Relaxed structures: Fm-3m Pt(111) on I4/mmm MoSi2(101)

12 cells of Pt(111) on 6 of MoSi2(101), with [01-1] along [10-1]; the film is strained by +1.2% and −0.5% in the plane and −0.3% along its normal. The learned potential PET-MAD placed the film on the substrate, for up to three pairs of terminations. DFT then relaxed up to 6 Å on each side of the interface, with the rest of the substrate held and the rest of the film rigid, and the same atoms of each slab alone.

The interface (Mo24Pt72Si48), relaxed in r2SCAN+rVV10:
144
Lattice="0 8.4462 0 -9.5937 0 0 0 0 38.4" pbc="T T F"
Si -7.994 3.076 7.33
Si -4.796 3.076 7.33
Si -1.599 3.076 7.33
Si -6.395 7.3 7.33
Si -3.197 7.3 7.33
Si 0 7.3 7.33
Mo -7.993 0.642 8.227
Mo -4.795 0.642 8.227
Mo -1.597 0.642 8.227
Mo -9.592 4.865 8.227
Mo -6.394 4.865 8.227
Mo -3.196 4.865 8.227
Si -9.592 2.41 9.133
Si -6.394 2.41 9.133
Si -3.196 2.41 9.133
Si -7.993 6.633 9.133
Si -4.795 6.633 9.133
Si -1.597 6.633 9.133
Si -6.396 0.005 10.106
Si -3.198 0.005 10.106
Si 0 0.005 10.106
Si -7.994 4.228 10.106
Si -4.796 4.228 10.106
Si -1.599 4.228 10.106
Mo -7.995 1.795 11.128
Mo -4.797 1.795 11.128
Mo -1.599 1.795 11.128
Mo -6.396 6.018 11.128
Mo -3.198 6.018 11.128
Mo 0 6.018 11.128
Si -6.396 3.598 12.098
Si -3.198 3.598 12.098
Si 0 3.598 12.098
Si -7.995 7.821 12.098
Si -4.797 7.821 12.098
Si -1.599 7.821 12.098
Si -9.581 1.191 13.08
Si -6.409 1.191 13.081
Si -3.199 1.192 13.061
Si -7.995 5.414 13.081
Si -4.808 5.419 13.069
Si -1.589 5.419 13.069
Mo -4.819 2.998 14.036
Mo -1.579 2.998 14.036
Mo -3.199 7.212 14.023
Mo -7.995 2.987 14.086
Mo -9.581 7.225 14.078
Mo -6.41 7.224 14.079
Si -4.823 0.571 15.044
Si -1.577 0.572 15.041
Si -3.2 4.806 15.021
Si -7.996 0.56 15.131
Si -9.574 4.791 15.085
Si -6.417 4.79 15.085
Si -3.202 2.377 15.896
Si -4.826 6.607 16.007
Si -1.574 6.609 16.004
Si -6.375 2.385 16.073
Si -0.022 2.386 16.073
Si -7.995 6.636 16.101
Mo -3.199 8.396 16.831
Mo -4.75 4.154 16.933
Mo -1.65 4.156 16.928
Mo -7.997 4.192 17.008
Mo -6.338 8.399 17.107
Mo -0.066 8.402 17.108
Si -3.196 5.993 17.709
Si -7.991 1.758 17.902
Si -4.551 1.772 17.865
Si -1.855 1.777 17.854
Si -0.106 5.905 17.946
Si -6.295 5.901 17.951
Pt -3.197 3.106 19.454
Pt -8.003 0.062 19.567
Pt -3.22 0.259 19.644
Pt -5.564 4.424 19.721
Pt -0.836 4.433 19.716
Pt -8.002 5.796 19.667
Pt -5.567 7.293 19.701
Pt -0.866 7.298 19.689
Pt -5.734 1.615 19.792
Pt -0.691 1.604 19.786
Pt -8.01 3.097 19.763
Pt -3.219 5.899 19.944
Pt -6.427 0.23 22.044
Pt -1.604 0.229 22.037
Pt -3.992 1.67 21.998
Pt -1.599 3.032 21.988
Pt -6.378 5.87 22.037
Pt -8.771 7.277 21.977
Pt -8.774 1.646 22.061
Pt -6.391 3.066 22.059
Pt -3.984 4.415 22.062
Pt -8.804 4.467 22.064
Pt -1.566 5.886 22.088
Pt -4.014 7.335 22.07
Pt -9.579 0.237 24.285
Pt -4.799 0.257 24.294
Pt -7.186 1.657 24.314
Pt -2.39 1.655 24.282
Pt -9.585 3.059 24.297
Pt -4.782 3.057 24.306
Pt -7.173 4.474 24.298
Pt -2.374 4.458 24.288
Pt -9.567 5.891 24.307
Pt -4.776 5.878 24.301
Pt -7.186 7.282 24.293
Pt -2.393 7.29 24.304
Pt -7.995 0.247 26.533
Pt -3.198 0.247 26.533
Pt -5.596 1.655 26.533
Pt -0.799 1.655 26.533
Pt -7.995 3.062 26.533
Pt -3.198 3.062 26.533
Pt -5.596 4.47 26.533
Pt -0.799 4.47 26.533
Pt -7.995 5.878 26.533
Pt -3.198 5.878 26.533
Pt -5.596 7.285 26.533
Pt -0.799 7.285 26.533
Pt -6.39 0.247 28.773
Pt -1.593 0.247 28.773
Pt -8.788 1.655 28.773
Pt -3.991 1.655 28.773
Pt -6.39 3.062 28.773
Pt -1.593 3.062 28.773
Pt -8.788 4.47 28.773
Pt -3.991 4.47 28.773
Pt -6.39 5.878 28.773
Pt -1.593 5.878 28.773
Pt -8.788 7.285 28.773
Pt -3.991 7.285 28.773
Pt -9.584 0.25 31.053
Pt -4.787 0.25 31.053
Pt -7.185 1.658 31.053
Pt -2.388 1.658 31.053
Pt -9.584 3.065 31.053
Pt -4.787 3.065 31.053
Pt -7.185 4.473 31.053
Pt -2.388 4.473 31.053
Pt -9.584 5.881 31.053
Pt -4.787 5.881 31.053
Pt -7.185 7.288 31.053
Pt -2.388 7.288 31.053

The strained slab of Fm-3m Pt(111) alone (Pt72), relaxed in r2SCAN+rVV10:
72
Lattice="0 8.4462 0 -9.5937 0 0 0 0 25.6" pbc="T T F"
Pt -7.988 0.264 7.2
Pt -3.19 0.264 7.2
Pt -5.589 1.672 7.2
Pt -0.792 1.672 7.2
Pt -7.987 3.08 7.199
Pt -3.19 3.08 7.2
Pt -5.589 4.487 7.2
Pt -0.792 4.487 7.2
Pt -7.987 5.895 7.2
Pt -3.19 5.896 7.2
Pt -5.589 7.303 7.2
Pt -0.792 7.303 7.2
Pt -6.381 0.259 9.47
Pt -1.584 0.259 9.47
Pt -8.779 1.667 9.47
Pt -3.982 1.667 9.47
Pt -6.381 3.074 9.47
Pt -1.584 3.075 9.47
Pt -8.779 4.482 9.47
Pt -3.982 4.482 9.47
Pt -6.38 5.89 9.47
Pt -1.583 5.89 9.47
Pt -8.779 7.298 9.47
Pt -3.982 7.298 9.47
Pt -9.574 0.256 11.694
Pt -4.777 0.256 11.694
Pt -7.176 1.663 11.694
Pt -2.379 1.663 11.694
Pt -9.574 3.071 11.694
Pt -4.777 3.071 11.694
Pt -7.175 4.479 11.694
Pt -2.379 4.479 11.694
Pt -9.574 5.886 11.694
Pt -4.777 5.886 11.694
Pt -7.175 7.294 11.694
Pt -2.378 7.294 11.694
Pt -7.98 0.254 13.921
Pt -3.183 0.254 13.921
Pt -5.582 1.661 13.921
Pt -0.785 1.661 13.921
Pt -7.98 3.069 13.921
Pt -3.183 3.069 13.921
Pt -5.582 4.477 13.921
Pt -0.785 4.477 13.921
Pt -7.98 5.885 13.921
Pt -3.183 5.885 13.921
Pt -5.582 7.292 13.921
Pt -0.785 7.292 13.921
Pt -6.375 0.254 16.161
Pt -1.578 0.254 16.161
Pt -8.774 1.662 16.161
Pt -3.977 1.662 16.161
Pt -6.375 3.069 16.161
Pt -1.578 3.069 16.161
Pt -8.774 4.477 16.161
Pt -3.977 4.477 16.161
Pt -6.375 5.885 16.161
Pt -1.578 5.885 16.161
Pt -8.774 7.292 16.161
Pt -3.977 7.292 16.161
Pt -9.569 0.257 18.44
Pt -4.772 0.257 18.44
Pt -7.171 1.665 18.44
Pt -2.374 1.665 18.44
Pt -9.569 3.072 18.44
Pt -4.772 3.072 18.44
Pt -7.171 4.48 18.44
Pt -2.374 4.48 18.44
Pt -9.569 5.888 18.44
Pt -4.772 5.888 18.44
Pt -7.171 7.295 18.44
Pt -2.374 7.295 18.44
